Relaxed structures: AgIn2 with Al on 8 of 16 In sites

The cell and atoms relaxed within their starting symmetry. The learned potential PET-MAD chose the sites of any additives.

The crystal (Ag4Al4In4), relaxed in r2SCAN:
{"group": "Pbcm", "cell": {"a": 6.619, "b": 6.479, "c": 5.569}, "sites": [["Ag", "4c", 0.2533, 0.75, 0], ["Al", "4d", 0.4449, 0.0578, 0.25], ["In", "4d", 0.1263, 0.1353, 0.75]]}
